Relaxed structures: Ta2GeO6

In Ta2GeO6, one O atom in 24 (site 4 of 6) was replaced by S or Se. All runs used one cell of 36 atoms, in which the atoms and the lattice relaxed.

Ta2GeO6 (Cc), relaxed in HSE06:
{"group": "Cc", "cell": {"a": 16.907, "b": 4.856, "c": 5.555, "beta": 90.32}, "sites": [["Ge", "4a", 0.0006, 0.1894, 0.0021], ["O", "4a", 0.063, 0.0782, 0.3027], ["O", "4a", 0.1358, 0.4615, 0.633], ["O", "4a", 0.2112, 0.0601, 0.0542], ["O", "4a", 0.2745, 0.438, 0.3465], ["O", "4a", 0.3507, 0.0413, 0.7684], ["O", "4a", 0.4239, 0.4231, 0.0846], ["Ta", "4a", 0.1647, 0.2482, 0.3729], ["Ta", "4a", 0.3274, 0.2535, 0.0391]]}

Ta2GeO6 (Cc), relaxed in PBEsol:
{"group": "Cc", "cell": {"a": 16.872, "b": 4.855, "c": 5.532, "beta": 90.4}, "sites": [["Ge", "4a", 0.4999, 0.307, 0.494], ["O", "4a", 0.0627, 0.0785, 0.299], ["O", "4a", 0.135, 0.4602, 0.6354], ["O", "4a", 0.2117, 0.0625, 0.0533], ["O", "4a", 0.2746, 0.4367, 0.3495], ["O", "4a", 0.3516, 0.0424, 0.768], ["O", "4a", 0.4247, 0.4238, 0.0917], ["Ta", "4a", 0.1643, 0.2467, 0.3724], ["Ta", "4a", 0.3274, 0.255, 0.0402]]}

S substituting for O (site 4 of 6) in Ta2GeO6 (Cc), 1 in 24, relaxed in HSE06:
36
Lattice="0.0217 5.0337 5.6993 -0.1216 -4.8378 5.5267 8.541 -2.3441 -0.0335" pbc="T T T"
O 0.858 0.358 1.753
O 4.633 -2.669 1.871
Ta 2.542 1.206 2.145
Ge 8.437 -3.227 2.865
Ta 5.486 -1.109 2.911
O 3.504 -0.263 3.106
O 7.089 -1.958 3.246
O 2.286 -2.542 3.497
O 2.275 2.36 3.546
O 6.029 -4.49 4.281
O 5.865 0.32 4.269
O 1.095 -0.251 4.517
O 4.648 -2.058 4.697
Ta 2.795 -1.119 4.926
O 4.74 2.988 4.852
Ge 8.33 -6.354 5.407
Ta 5.734 -3.375 5.747
Ge 0.161 1.086 5.664
Ta 5.548 1.386 5.762
O 3.273 -4.601 5.916
O 3.6 0.346 5.931
O 7.325 -2.589 6.035
O 7.199 2.183 5.986
O 2.144 -2.225 6.275
O 2.32 2.71 6.324
O 5.873 -4.975 6.935
O 6.014 0.08 7.145
O 1.103 0.555 7.344
S 4.619 -2.605 7.662
Ta 2.814 1.477 7.766
Ge 0.001 -0.718 8.454
Ta 5.674 -0.803 8.728
O 3.612 -0.013 8.808
O 7.292 -1.679 8.925
O 0.993 -0.213 10.085
Ta 2.77 -0.959 10.49

S substituting for O (site 4 of 6) in Ta2GeO6 (Cc), 1 in 24, relaxed in PBEsol:
36
Lattice="0.0159 5.0206 5.6697 -0.1104 -4.8399 5.511 8.5031 -2.3557 -0.0262" pbc="T T T"
O 0.849 0.359 1.715
O 4.622 -2.691 1.875
Ta 2.529 1.191 2.144
Ge 8.391 -3.271 2.822
Ta 5.465 -1.133 2.911
O 3.486 -0.292 3.085
O 7.073 -1.98 3.27
O 2.257 -2.559 3.502
O 2.256 2.359 3.554
O 5.844 0.311 4.242
O 6.043 -4.499 4.27
O 1.067 -0.271 4.471
O 4.614 -2.067 4.698
O 4.722 2.986 4.848
Ta 2.768 -1.129 4.905
Ge 8.301 -6.332 5.366
Ge 0.128 1.084 5.608
Ta 5.677 -3.397 5.74
Ta 5.519 1.381 5.746
O 3.324 -4.566 5.893
O 3.579 0.35 5.904
O 7.179 2.17 5.986
O 7.277 -2.603 6.052
O 2.129 -2.228 6.276
O 2.297 2.723 6.317
O 5.873 -5.004 6.914
O 6.011 0.045 7.096
O 1.092 0.533 7.291
S 4.612 -2.65 7.688
Ta 2.791 1.448 7.727
Ge 0 -0.754 8.4
Ta 5.657 -0.825 8.688
O 3.615 -0.036 8.763
O 7.285 -1.703 8.919
O 1.007 -0.214 10.033
Ta 2.769 -0.963 10.452

S substituting for O (site 4 of 6) in Ta2GeO6 (Cc), 1 in 24, relaxed in r2SCAN:
36
Lattice="0.0261 5.0325 5.6963 -0.1007 -4.8393 5.526 8.515 -2.3584 -0.0136" pbc="T T T"
O 0.863 0.35 1.732
O 4.633 -2.693 1.89
Ta 2.541 1.207 2.178
Ge 8.423 -3.26 2.874
Ta 5.483 -1.137 2.925
O 3.493 -0.284 3.102
O 7.095 -1.978 3.258
O 2.274 -2.567 3.528
O 2.267 2.345 3.591
O 6.026 -4.48 4.261
O 5.863 0.315 4.262
O 1.078 -0.263 4.502
O 4.634 -2.062 4.714
Ta 2.785 -1.126 4.939
O 4.736 2.994 4.872
Ge 8.342 -6.348 5.449
Ge 0.135 1.07 5.656
Ta 5.696 -3.413 5.759
Ta 5.545 1.383 5.762
O 3.341 -4.564 5.904
O 3.59 0.355 5.925
O 7.295 -2.615 6.045
O 7.199 2.183 5.995
O 2.145 -2.215 6.311
O 2.323 2.747 6.365
O 5.885 -5.015 6.932
O 6.023 0.055 7.121
O 1.1 0.54 7.331
S 4.631 -2.629 7.697
Ta 2.806 1.466 7.775
Ge 0.015 -0.725 8.465
Ta 5.685 -0.81 8.717
O 3.618 -0.029 8.799
O 7.302 -1.692 8.922
O 1.019 -0.198 10.087
Ta 2.794 -0.948 10.509

Se substituting for O (site 4 of 6) in Ta2GeO6 (Cc), 1 in 24, relaxed in HSE06:
36
Lattice="0.0506 5.0784 5.7483 -0.1699 -4.8407 5.5378 8.5873 -2.2878 -0.0562" pbc="T T T"
O 4.622 -2.623 1.86
O 0.825 0.389 1.914
Ta 2.487 1.221 2.124
Ge 8.459 -3.143 2.882
Ta 5.484 -1.042 2.865
O 3.511 -0.237 3.134
O 7.052 -1.94 3.271
O 2.294 -2.508 3.503
O 2.297 2.419 3.533
O 5.884 0.355 4.29
O 6.074 -4.504 4.352
O 1.134 -0.206 4.605
O 4.685 -2.032 4.704
O 4.764 3.043 4.899
Ta 2.826 -1.065 4.955
Ge 8.211 -6.322 5.147
Ta 5.852 -3.248 5.71
Ge 0.239 1.154 5.705
Ta 5.581 1.444 5.761
O 7.234 2.251 5.947
O 3.083 -4.659 5.965
O 7.434 -2.471 6.047
O 3.649 0.369 5.971
O 2.157 -2.203 6.288
O 2.328 2.707 6.332
O 5.861 -4.921 6.923
O 6.073 0.196 7.208
O 1.139 0.607 7.407
Se 4.665 -2.592 7.724
Ta 2.852 1.561 7.83
Ge 0.022 -0.689 8.434
Ta 5.685 -0.668 8.771
O 3.663 0.076 8.89
O 7.356 -1.541 9.032
O 0.964 -0.203 10.071
Ta 2.735 -0.942 10.527

Se substituting for O (site 4 of 6) in Ta2GeO6 (Cc), 1 in 24, relaxed in PBEsol:
36
Lattice="0.0533 5.06 5.6994 -0.1487 -4.8207 5.4883 8.5771 -2.295 -0.0379" pbc="T T T"
O 4.632 -2.618 1.842
O 0.771 0.382 1.77
Ta 2.468 1.18 2.142
Ge 8.444 -3.186 2.862
Ta 5.491 -1.043 2.852
O 3.519 -0.247 3.097
O 7.053 -1.962 3.304
O 2.287 -2.501 3.49
O 2.275 2.407 3.534
O 5.891 0.366 4.24
O 6.117 -4.484 4.301
O 1.147 -0.184 4.483
O 4.674 -2.016 4.653
Ta 2.818 -1.088 4.927
O 4.78 3.037 4.862
Ge 8.288 -6.288 5.267
Ge 0.265 1.188 5.646
Ta 5.882 -3.223 5.652
Ta 5.585 1.434 5.747
O 3.113 -4.619 5.936
O 3.651 0.367 5.928
O 7.471 -2.459 6.05
O 7.243 2.238 5.971
O 2.092 -2.208 6.248
O 2.32 2.694 6.284
O 5.912 -4.883 6.864
O 6.078 0.157 7.147
O 1.158 0.593 7.335
Se 4.612 -2.568 7.615
Ta 2.861 1.534 7.76
Ge 0.022 -0.711 8.374
Ta 5.718 -0.732 8.728
O 3.675 0.067 8.821
O 7.363 -1.6 8.931
O 0.988 -0.188 10.022
Ta 2.762 -0.916 10.431

Se substituting for O (site 4 of 6) in Ta2GeO6 (Cc), 1 in 24, relaxed in r2SCAN:
36
Lattice="0.0548 5.0765 5.7303 -0.1447 -4.8343 5.5161 8.5708 -2.3041 -0.0343" pbc="T T T"
O 0.805 0.365 1.792
O 4.634 -2.641 1.87
Ta 2.482 1.21 2.165
Ge 8.454 -3.18 2.881
Ta 5.491 -1.067 2.866
O 3.506 -0.252 3.114
O 7.076 -1.95 3.269
O 2.289 -2.527 3.522
O 2.275 2.391 3.571
O 6.07 -4.469 4.297
O 5.892 0.356 4.267
O 1.13 -0.197 4.532
O 4.679 -2.026 4.692
O 4.778 3.049 4.901
Ta 2.817 -1.083 4.953
Ge 8.293 -6.324 5.314
Ta 5.847 -3.267 5.7
Ge 0.229 1.152 5.682
Ta 5.588 1.433 5.757
O 3.15 -4.614 5.943
O 3.643 0.374 5.947
O 7.437 -2.489 6.039
O 7.246 2.244 5.972
O 2.122 -2.195 6.294
O 2.341 2.736 6.349
O 5.891 -4.936 6.89
O 6.081 0.16 7.166
O 1.14 0.599 7.375
Se 4.643 -2.584 7.689
Ta 2.85 1.545 7.815
Ge 0.019 -0.679 8.45
Ta 5.725 -0.704 8.752
O 3.66 0.059 8.856
O 7.365 -1.575 8.968
O 0.99 -0.179 10.082
Ta 2.775 -0.911 10.511
